Relaxed structures from a DFT study of these cases:
- butyl(dimethylamino)dimethylsilane adsorbed on amorphous Al2O3 with 7.2 OH per nm²
- the reaction O-H* + SiMe2(nBu)(NMe2) → O-SiMe2(nBu)* + HNMe2 (SiMe2(nBu)(NMe2) = butyl(dimethylamino)dimethylsilane) on amorphous Al2O3 with 7.2 OH per nm²
- the reaction SiMe2(nBu)(NMe2) → SiMe2(nBu)* + NMe2* (SiMe2(nBu)(NMe2) = butyl(dimethylamino)dimethylsilane) on amorphous Al2O3 with 7.2 OH per nm²

They can include metastable forms and reference structures, such as a clean host or a free molecule. Learned potentials proposed many of the starting structures, and made any amorphous part.

A slab (Al72C8H49NO122Si), relaxed in r2SCAN+rVV10 with the first 104 atoms held:
253
Lattice="14.9465 0 0 -0.4733 14.8365 0 0 0 35" pbc="T T F"
H 10.179 3.767 6
H 2.469 11.185 6
H 1.038 0.044 6.198
H 8.275 7.462 6.198
H 3.041 3.541 6.731
H 10.277 10.959 6.731
O 0.355 0.411 6.761
O 10.582 3.503 6.828
O 7.592 7.829 6.761
O 2.872 10.921 6.828
H 12.92 3.476 7.071
H 5.21 10.894 7.071
O 3.419 3.941 7.52
O 10.655 11.36 7.52
H 5.532 0.909 7.611
H 12.769 8.327 7.611
O 12.959 4.206 7.703
H 6.51 6.627 7.696
O 5.249 11.624 7.703
H 13.746 14.045 7.696
O 0.908 3.279 7.923
O 9.609 5.759 7.856
O 8.144 10.697 7.923
O 1.899 13.177 7.856
O 2.869 1.349 8.008
O 5.553 1.782 8.013
O 10.106 8.767 8.008
O 12.79 9.2 8.013
O 9.796 0.95 8.106
Al 0.861 1.464 8.097
Al 9.611 2.621 8.104
O 7.967 3.343 8.13
Al 11.228 4.802 8.081
O 2.086 8.368 8.106
Al 8.097 8.882 8.097
Al 1.901 10.039 8.104
O 0.257 10.761 8.13
Al 3.518 12.22 8.081
O 6.422 5.827 8.281
O 13.659 13.245 8.281
Al 8.092 5.105 8.485
Al 0.382 12.523 8.485
Al 4.02 2.601 8.626
O 11.853 6.381 8.639
Al 11.257 10.019 8.626
O 4.143 13.8 8.639
O 14.058 1.818 8.656
O 6.348 9.236 8.656
Al 2.06 4.405 8.78
Al 10.14 7.227 8.85
Al 9.296 11.824 8.78
Al 2.43 14.646 8.85
Al 14.329 3.702 8.858
Al 6.62 11.12 8.858
O 3.364 5.818 9.201
O 10.6 13.236 9.201
Al 6.812 2.434 9.336
O 10.482 3.667 9.326
Al 14.048 9.853 9.336
O 2.772 11.086 9.326
Al 10.332 0.011 9.432
O 1.192 0.202 9.424
Al 2.622 7.429 9.432
O 8.428 7.62 9.424
O 5.396 3.583 9.509
O 0.506 5.039 9.528
Al 5.085 5.312 9.5
O 12.633 11.001 9.509
O 7.743 12.458 9.528
Al 12.322 12.73 9.5
O 2.82 3.28 9.972
O 10.057 10.698 9.972
Al 12.64 7.015 10.114
Al 4.93 14.433 10.114
O 6.635 0.832 10.174
Al 13.199 1.684 10.16
O 8.344 5.219 10.245
O 13.872 8.251 10.174
Al 5.489 9.102 10.16
O 0.634 12.638 10.245
O 11.574 0.961 10.329
O 3.864 8.38 10.329
O 13.266 3.426 10.36
O 5.556 10.844 10.36
O 3.74 0.205 10.503
O 10.977 7.623 10.503
O 8.234 2.634 10.619
O 0.524 10.052 10.619
Al 7.493 6.852 10.739
O 1.411 7.275 10.674
Al -0.216 14.27 10.739
O 8.648 14.694 10.674
Al 9.451 3.925 10.782
Al 1.741 11.344 10.782
O 5.783 6.028 10.955
O 13.02 13.446 10.955
O 13.334 5.786 11.122
O 5.624 13.205 11.122
Al 0.322 5.853 11.183
Al 7.559 13.271 11.183
O 14.385 0.993 11.252
O 6.675 8.411 11.252
Al 7.978 1.094 11.604
Al 0.268 8.512 11.604
Al 2.661 3.554 11.643
Al 9.899 10.969 11.643
Al 12.512 4.328 11.701
Al 4.801 11.748 11.699
O 10.708 4.464 11.952
O 2.998 11.88 11.952
Al 2.941 0.413 12.089
Al 11.051 0.919 12.083
Al 10.176 7.827 12.088
Al 3.339 8.339 12.083
O 1.126 4.379 12.192
O 8.618 6.934 12.211
O 8.362 11.794 12.189
O 0.909 14.356 12.212
O 4.006 4.341 12.496
O 11.239 11.758 12.502
O 9.552 1.698 12.573
O 2.821 2.102 12.578
O 0.145 6.921 12.621
O 1.839 9.118 12.571
O 10.058 9.514 12.576
O 7.384 14.337 12.62
O 12.363 2.04 12.668
Al 5.185 5.753 12.689
O 4.653 9.459 12.667
Al 12.428 13.169 12.691
O 6.637 1.692 12.763
O 13.865 9.111 12.765
Al 13.963 1.242 12.897
Al 6.247 8.659 12.897
O 3.722 6.921 13.063
O 10.964 14.338 13.064
O 11.37 7.181 13.189
O 3.673 14.615 13.177
O 6.656 4.775 13.31
O 13.878 12.187 13.33
O 12.701 4.539 13.512
O 6.23 7.07 13.534
O 4.994 11.945 13.509
O 13.472 14.49 13.537
Al 7.818 6.294 13.71
Al 0.118 13.72 13.723
Al 5.42 0.793 13.786
Al 6.655 3.115 13.81
Al 10.845 4.878 13.808
Al 12.655 8.203 13.783
Al 13.884 10.526 13.831
Al 3.123 12.281 13.81
Al 0.687 3.843 13.874
Al 7.918 11.264 13.867
O 14.481 2.522 13.951
Al 3.684 3.439 14.044
O 6.783 9.926 13.963
Al 10.913 10.857 14.047
Al 9.492 2.057 14.317
O 9.117 5.176 14.341
Al 0.34 6.879 14.326
Al 1.772 9.472 14.315
O 1.396 12.575 14.322
Al 7.574 14.299 14.323
O 5.077 2.465 14.494
Al 12.559 2.792 14.455
O 10.801 3.186 14.532
O 12.297 9.87 14.5
Al 4.846 10.21 14.459
O 3.088 10.591 14.537
H 0.981 11.68 14.648
H 8.7 4.269 14.656
O 8.079 2.933 14.785
O 2.069 3.144 14.784
O 0.109 5.205 14.807
O 0.36 10.329 14.804
O 9.294 10.555 14.781
O 7.346 12.624 14.806
O 1.345 0.053 14.931
O 9.498 0.328 14.88
O 4.007 5.093 14.896
Al 3.509 6.978 14.933
O 13.623 7.216 14.919
O 8.557 7.469 14.928
O 1.792 7.747 14.883
O 11.209 12.507 14.91
Al 10.742 14.399 14.929
O 5.915 14.637 14.917
Al 13.168 5.435 15.096
Al 5.457 12.854 15.087
O 12.294 1.101 15.185
O 4.6 8.516 15.179
O 3.684 13.169 15.33
O 11.392 5.748 15.361
Al 8.775 9.069 15.64
Al 1.603 1.647 15.664
O 13.125 3.786 15.944
H 4.084 5.03 15.864
Al 9.866 6.531 15.853
O 5.406 11.209 15.94
H 11.259 12.467 15.882
Al 2.209 14.004 15.884
H 12.489 1.03 16.129
H 4.927 8.4 16.08
O 3.115 0.914 16.324
H 13.942 3.404 16.329
O 10.299 8.318 16.314
H 6.21 10.827 16.347
O 3.595 6.661 16.693
O 10.833 14.118 16.704
O 0.408 2.213 16.799
O 7.601 9.616 16.798
H 3.75 1.235 17.048
H 7.156 1.613 16.967
H 9.282 3.106 16.994
H 10.925 8.629 16.967
O 9.122 5.897 17.265
H 3.027 7.152 17.286
O 1.531 13.335 17.317
H 10.1 14.386 17.258
H 10.046 1.578 17.357
H 5.697 3.276 17.36
H 0.132 1.602 17.485
H 1.62 12.401 17.5
H 4.634 13.674 17.542
H 4.001 3.728 17.64
H 7.422 9.059 17.558
H 7.912 0.231 17.704
H 9.475 5.115 17.686
C 9.624 2.477 17.822
C 7.419 1.184 17.941
H 11.504 3.559 17.96
C 4.875 3.229 18.076
N 4.536 1.837 18.385
C 10.714 3.187 18.616
C 4.851 13.852 18.597
C 8.416 2.094 18.67
H 2.516 2.291 18.774
Si 5.862 0.772 18.907
H 5.641 13.16 18.901
H 7.919 3.016 18.999
H 5.155 3.805 18.969
H 3.944 13.58 19.141
H 10.31 4.035 19.179
C 3.357 1.788 19.262
H 11.164 2.513 19.349
H 3.066 0.751 19.44
H 8.762 1.6 19.585
H 3.536 2.281 20.225
C 6.158 1.001 20.742
H 6.386 2.038 20.998
H 7.003 0.391 21.072
H 5.288 0.693 21.325

A slab (Al72C8H49NO122Si), relaxed in r2SCAN+rVV10 with the first 104 atoms held:
253
Lattice="14.9465 0 0 -0.4733 14.8365 0 0 0 35" pbc="T T F"
H 10.179 3.767 6
H 2.469 11.185 6
H 1.038 0.044 6.198
H 8.275 7.462 6.198
H 3.041 3.541 6.731
H 10.277 10.959 6.731
O 0.355 0.411 6.761
O 10.582 3.503 6.828
O 7.592 7.829 6.761
O 2.872 10.921 6.828
H 12.92 3.476 7.071
H 5.21 10.894 7.071
O 3.419 3.941 7.52
O 10.655 11.36 7.52
H 5.532 0.909 7.611
H 12.769 8.327 7.611
O 12.959 4.206 7.703
H 6.51 6.627 7.696
O 5.249 11.624 7.703
H 13.746 14.045 7.696
O 0.908 3.279 7.923
O 9.609 5.759 7.856
O 8.144 10.697 7.923
O 1.899 13.177 7.856
O 2.869 1.349 8.008
O 5.553 1.782 8.013
O 10.106 8.767 8.008
O 12.79 9.2 8.013
O 9.796 0.95 8.106
Al 0.861 1.464 8.097
Al 9.611 2.621 8.104
O 7.967 3.343 8.13
Al 11.228 4.802 8.081
O 2.086 8.368 8.106
Al 8.097 8.882 8.097
Al 1.901 10.039 8.104
O 0.257 10.761 8.13
Al 3.518 12.22 8.081
O 6.422 5.827 8.281
O 13.659 13.245 8.281
Al 8.092 5.105 8.485
Al 0.382 12.523 8.485
Al 4.02 2.601 8.626
O 11.853 6.381 8.639
Al 11.257 10.019 8.626
O 4.143 13.8 8.639
O 14.058 1.818 8.656
O 6.348 9.236 8.656
Al 2.06 4.405 8.78
Al 10.14 7.227 8.85
Al 9.296 11.824 8.78
Al 2.43 14.646 8.85
Al 14.329 3.702 8.858
Al 6.62 11.12 8.858
O 3.364 5.818 9.201
O 10.6 13.236 9.201
Al 6.812 2.434 9.336
O 10.482 3.667 9.326
Al 14.048 9.853 9.336
O 2.772 11.086 9.326
Al 10.332 0.011 9.432
O 1.192 0.202 9.424
Al 2.622 7.429 9.432
O 8.428 7.62 9.424
O 5.396 3.583 9.509
O 0.506 5.039 9.528
Al 5.085 5.312 9.5
O 12.633 11.001 9.509
O 7.743 12.458 9.528
Al 12.322 12.73 9.5
O 2.82 3.28 9.972
O 10.057 10.698 9.972
Al 12.64 7.015 10.114
Al 4.93 14.433 10.114
O 6.635 0.832 10.174
Al 13.199 1.684 10.16
O 8.344 5.219 10.245
O 13.872 8.251 10.174
Al 5.489 9.102 10.16
O 0.634 12.638 10.245
O 11.574 0.961 10.329
O 3.864 8.38 10.329
O 13.266 3.426 10.36
O 5.556 10.844 10.36
O 3.74 0.205 10.503
O 10.977 7.623 10.503
O 8.234 2.634 10.619
O 0.524 10.052 10.619
Al 7.493 6.852 10.739
O 1.411 7.275 10.674
Al -0.216 14.27 10.739
O 8.648 14.694 10.674
Al 9.451 3.925 10.782
Al 1.741 11.344 10.782
O 5.783 6.028 10.955
O 13.02 13.446 10.955
O 13.334 5.786 11.122
O 5.624 13.205 11.122
Al 0.322 5.853 11.183
Al 7.559 13.271 11.183
O 14.385 0.993 11.252
O 6.675 8.411 11.252
Al 7.978 1.094 11.604
Al 0.268 8.512 11.604
Al 2.663 3.528 11.646
Al 9.882 10.984 11.642
Al 12.51 4.324 11.699
Al 4.804 11.746 11.704
O 3.001 11.913 11.938
O 10.704 4.458 11.957
Al 2.939 0.381 12.089
Al 11.052 0.932 12.082
Al 10.178 7.84 12.088
Al 3.34 8.334 12.077
O 1.127 4.369 12.184
O 8.626 6.927 12.206
O 8.351 11.811 12.205
O 0.904 14.347 12.208
O 4.001 4.318 12.506
O 11.233 11.768 12.493
O 9.546 1.702 12.573
O 2.834 2.069 12.58
O 12.366 2.073 12.645
O 0.141 6.922 12.619
O 1.847 9.123 12.566
O 4.657 9.444 12.649
O 10.056 9.532 12.585
O 7.386 14.336 12.632
Al 5.181 5.735 12.684
Al 12.42 13.173 12.685
O 6.602 1.666 12.761
O 13.895 9.131 12.783
Al 13.947 1.249 12.896
Al 6.242 8.643 12.901
O 3.718 6.905 13.049
O 10.975 14.356 13.062
O 11.394 7.228 13.174
O 3.634 14.529 13.22
O 6.634 4.738 13.321
O 13.9 12.204 13.327
O 12.697 4.534 13.512
O 6.231 7.045 13.525
O 5.035 11.932 13.487
O 13.463 14.494 13.531
Al 7.817 6.265 13.693
Al 0.108 13.711 13.704
Al 5.421 0.729 13.797
Al 6.629 3.076 13.83
Al 10.824 4.836 13.811
Al 12.666 8.236 13.782
Al 13.908 10.548 13.844
Al 3.256 12.406 13.81
Al 0.677 3.87 13.862
Al 7.868 11.301 13.886
O 14.499 2.514 13.969
O 6.813 9.9 13.955
Al 10.889 10.848 14.031
Al 3.672 3.425 14.054
Al 9.479 2.034 14.32
O 9.096 5.13 14.322
Al 0.343 6.911 14.324
Al 1.806 9.522 14.302
Al 7.57 14.283 14.337
Al 4.846 10.267 14.396
O 1.467 12.654 14.369
O 5.042 2.413 14.515
Al 12.565 2.817 14.463
O 10.797 3.154 14.545
O 12.306 9.902 14.496
O 3.098 10.665 14.516
H 8.677 4.235 14.649
H 1.077 11.736 14.661
O 8.057 2.885 14.804
O 2.043 3.143 14.774
O 0.106 5.229 14.796
O 0.397 10.388 14.804
O 9.265 10.57 14.784
O 1.275 0.059 14.919
O 9.528 0.31 14.88
O 3.97 5.081 14.908
Al 3.508 6.999 14.911
O 13.624 7.241 14.922
O 8.574 7.446 14.888
O 1.793 7.782 14.875
O 11.183 12.506 14.897
O 7.358 12.636 14.907
Al 10.781 14.41 14.938
O 5.944 14.679 14.976
Al 13.161 5.464 15.077
O 4.579 8.54 15.122
O 12.362 1.129 15.165
O 11.378 5.761 15.315
O 3.724 13.201 15.439
Al 1.468 1.662 15.607
Al 8.727 9.061 15.578
Al 5.526 12.935 15.596
Al 9.887 6.565 15.843
Al 2.133 13.949 15.835
H 12.998 0.903 15.855
O 13.107 3.832 15.94
H 4.009 5.051 15.881
O 5.43 11.106 15.924
H 11.343 12.439 15.853
H 4.837 8.476 16.049
O 2.966 0.92 16.331
O 10.269 8.349 16.292
H 6.203 10.647 16.315
H 13.898 3.435 16.359
O 0.249 2.167 16.747
O 3.604 6.706 16.679
O 10.982 14.089 16.684
H 3.71 1.304 16.791
O 7.529 9.469 16.779
H 8.793 12.367 16.823
H 7.851 0.888 17.021
H 10.839 8.672 16.989
H 2.965 7.138 17.244
H 5.622 0.522 17.268
O 9.214 5.925 17.286
O 1.498 13.34 17.32
H 10.947 14.817 17.302
H 7.305 8.761 17.388
H 1.321 12.406 17.422
H 9.36 5.004 17.498
H 0.254 1.772 17.62
H 9.399 0.562 17.73
H 7.914 3.314 17.739
N 5.709 13.347 17.652
H 3.824 14.281 17.823
H 4.122 11.96 17.913
C 8.562 12.348 17.886
C 4.873 14.548 17.942
C 8.328 0.578 17.958
H 8.199 11.349 18.134
H 9.508 3.06 18.434
H 5.709 11.351 18.416
C 5.059 12.224 18.401
H 9.496 12.526 18.426
Si 7.363 13.658 18.401
C 8.434 3.039 18.664
H 5.481 0.037 18.977
C 8.046 1.617 19.049
H 6.982 1.616 19.312
H 4.854 12.536 19.427
H 8.378 5.053 19.49
C 8.111 4.035 19.771
H 8.574 1.344 19.969
H 7.041 4.021 19.997
C 7.177 13.52 20.261
H 6.987 12.492 20.572
H 8.644 3.781 20.691
H 8.129 13.819 20.708
H 6.408 14.159 20.696

A slab (Al72C8H49NO122Si), relaxed in r2SCAN+rVV10 with the first 104 atoms held:
253
Lattice="14.9465 0 0 -0.4733 14.8365 0 0 0 35" pbc="T T F"
H 10.179 3.767 6
H 2.469 11.185 6
H 1.038 0.044 6.198
H 8.275 7.462 6.198
H 3.041 3.541 6.731
H 10.277 10.959 6.731
O 0.355 0.411 6.761
O 10.582 3.503 6.828
O 7.592 7.829 6.761
O 2.872 10.921 6.828
H 12.92 3.476 7.071
H 5.21 10.894 7.071
O 3.419 3.941 7.52
O 10.655 11.36 7.52
H 5.532 0.909 7.611
H 12.769 8.327 7.611
O 12.959 4.206 7.703
H 6.51 6.627 7.696
O 5.249 11.624 7.703
H 13.746 14.045 7.696
O 0.908 3.279 7.923
O 9.609 5.759 7.856
O 8.144 10.697 7.923
O 1.899 13.177 7.856
O 2.869 1.349 8.008
O 5.553 1.782 8.013
O 10.106 8.767 8.008
O 12.79 9.2 8.013
O 9.796 0.95 8.106
Al 0.861 1.464 8.097
Al 9.611 2.621 8.104
O 7.967 3.343 8.13
Al 11.228 4.802 8.081
O 2.086 8.368 8.106
Al 8.097 8.882 8.097
Al 1.901 10.039 8.104
O 0.257 10.761 8.13
Al 3.518 12.22 8.081
O 6.422 5.827 8.281
O 13.659 13.245 8.281
Al 8.092 5.105 8.485
Al 0.382 12.523 8.485
Al 4.02 2.601 8.626
O 11.853 6.381 8.639
Al 11.257 10.019 8.626
O 4.143 13.8 8.639
O 14.058 1.818 8.656
O 6.348 9.236 8.656
Al 2.06 4.405 8.78
Al 10.14 7.227 8.85
Al 9.296 11.824 8.78
Al 2.43 14.646 8.85
Al 14.329 3.702 8.858
Al 6.62 11.12 8.858
O 3.364 5.818 9.201
O 10.6 13.236 9.201
Al 6.812 2.434 9.336
O 10.482 3.667 9.326
Al 14.048 9.853 9.336
O 2.772 11.086 9.326
Al 10.332 0.011 9.432
O 1.192 0.202 9.424
Al 2.622 7.429 9.432
O 8.428 7.62 9.424
O 5.396 3.583 9.509
O 0.506 5.039 9.528
Al 5.085 5.312 9.5
O 12.633 11.001 9.509
O 7.743 12.458 9.528
Al 12.322 12.73 9.5
O 2.82 3.28 9.972
O 10.057 10.698 9.972
Al 12.64 7.015 10.114
Al 4.93 14.433 10.114
O 6.635 0.832 10.174
Al 13.199 1.684 10.16
O 8.344 5.219 10.245
O 13.872 8.251 10.174
Al 5.489 9.102 10.16
O 0.634 12.638 10.245
O 11.574 0.961 10.329
O 3.864 8.38 10.329
O 13.266 3.426 10.36
O 5.556 10.844 10.36
O 3.74 0.205 10.503
O 10.977 7.623 10.503
O 8.234 2.634 10.619
O 0.524 10.052 10.619
Al 7.493 6.852 10.739
O 1.411 7.275 10.674
Al -0.216 14.27 10.739
O 8.648 14.694 10.674
Al 9.451 3.925 10.782
Al 1.741 11.344 10.782
O 5.783 6.028 10.955
O 13.02 13.446 10.955
O 13.334 5.786 11.122
O 5.624 13.205 11.122
Al 0.322 5.853 11.183
Al 7.559 13.271 11.183
O 14.385 0.993 11.252
O 6.675 8.411 11.252
Al 7.978 1.094 11.604
Al 0.268 8.512 11.604
Al 2.661 3.551 11.643
Al 9.899 10.973 11.642
Al 12.51 4.329 11.701
Al 4.802 11.746 11.701
O 10.708 4.46 11.952
O 2.997 11.885 11.951
Al 2.939 0.408 12.088
Al 11.05 0.923 12.083
Al 10.178 7.831 12.089
Al 3.34 8.338 12.082
O 1.126 4.376 12.192
O 8.621 6.934 12.209
O 8.362 11.798 12.187
O 0.908 14.351 12.213
O 4 4.338 12.503
O 11.241 11.76 12.502
O 9.549 1.696 12.577
O 2.82 2.096 12.576
O 0.146 6.92 12.621
O 1.841 9.119 12.569
O 10.055 9.521 12.578
O 7.383 14.338 12.621
O 12.363 2.046 12.664
Al 5.189 5.746 12.69
O 4.651 9.464 12.66
Al 12.425 13.17 12.685
O 6.627 1.689 12.764
O 13.882 9.116 12.771
Al 13.956 1.243 12.897
Al 6.244 8.655 12.898
O 3.727 6.92 13.064
O 10.966 14.34 13.059
O 11.389 7.201 13.174
O 3.661 14.595 13.184
O 6.638 4.76 13.329
O 13.888 12.193 13.321
O 12.699 4.532 13.512
O 6.238 7.064 13.533
O 4.992 11.958 13.513
O 13.468 14.489 13.533
Al 7.829 6.289 13.714
Al 0.11 13.714 13.715
Al 5.418 0.78 13.782
Al 6.646 3.1 13.834
Al 10.83 4.862 13.815
Al 12.663 8.213 13.785
Al 13.891 10.535 13.826
Al 3.135 12.301 13.807
Al 0.685 3.844 13.872
O 6.771 9.935 13.95
Al 7.916 11.261 13.863
O 14.488 2.513 13.96
Al 3.673 3.432 14.048
Al 10.909 10.852 14.047
Al 9.486 2.048 14.322
O 9.102 5.142 14.311
Al 0.344 6.882 14.325
Al 1.777 9.48 14.311
O 1.405 12.592 14.344
Al 7.576 14.296 14.325
O 5.057 2.445 14.5
Al 12.558 2.797 14.459
O 10.798 3.175 14.542
O 12.307 9.882 14.491
Al 4.846 10.216 14.451
O 3.089 10.604 14.53
H 8.69 4.251 14.641
H 0.989 11.685 14.664
O 8.067 2.896 14.808
O 2.056 3.123 14.787
O 0.11 5.207 14.803
O 0.369 10.351 14.804
O 9.288 10.556 14.78
O 7.343 12.62 14.804
O 1.326 0.048 14.935
O 9.505 0.318 14.888
O 3.961 5.083 14.911
Al 3.507 6.982 14.933
O 13.631 7.225 14.924
O 8.583 7.455 14.92
O 1.791 7.756 14.881
O 11.198 12.506 14.909
Al 10.756 14.404 14.925
O 5.915 14.634 14.92
Al 13.165 5.44 15.088
Al 5.456 12.854 15.107
O 12.313 1.104 15.169
O 4.6 8.52 15.168
O 11.392 5.762 15.334
O 3.682 13.172 15.355
Al 8.8 9.056 15.641
Al 1.534 1.644 15.658
O 13.115 3.798 15.943
H 4 5.031 15.883
Al 9.927 6.605 15.895
O 5.405 11.202 15.942
H 11.248 12.472 15.882
Al 2.155 13.936 15.869
H 12.522 1.016 16.109
H 4.94 8.404 16.064
H 13.922 3.413 16.344
O 10.307 8.356 16.339
H 6.212 10.806 16.333
O 3.036 0.879 16.367
O 3.592 6.678 16.693
O 10.894 14.145 16.7
O 0.354 2.209 16.799
O 7.564 9.582 16.755
H 13.417 9.628 16.99
H 3.628 1.173 17.059
H 10.918 8.718 17.08
H 8.162 12.82 17.222
H 10.147 14.386 17.246
O 9.262 5.936 17.335
H 3.002 7.149 17.279
O 1.455 13.264 17.286
H 0.136 1.648 17.545
H 9.314 4.996 17.504
H 7.416 9.043 17.534
H 9.84 11.116 17.49
H 1.655 12.364 17.538
H 12.503 11.025 17.569
H 12.963 7.453 17.831
C 12.917 10.058 17.861
H 6.209 14.176 18.002
N 11.85 9.161 18.321
H 5.921 12.457 18.312
C 8.02 13.007 18.292
H 8.626 13.886 18.543
H 13.671 10.233 18.64
C 9.931 11.35 18.559
H 10.632 12.192 18.613
C 6.554 13.309 18.573
C 12.398 7.85 18.681
H 11.59 7.153 18.906
H 7.842 10.978 18.944
H 9.145 7.957 18.951
C 8.554 11.799 19.06
Si 10.674 9.875 19.446
H 13.079 7.902 19.541
H 6.385 13.528 19.63
C 9.419 8.549 19.829
H 8.588 12.033 20.132
H 8.514 8.995 20.248
H 9.803 7.848 20.574
H 12.274 11.197 20.818
C 11.516 10.435 21.018
H 11.999 9.606 21.54
H 10.788 10.873 21.707
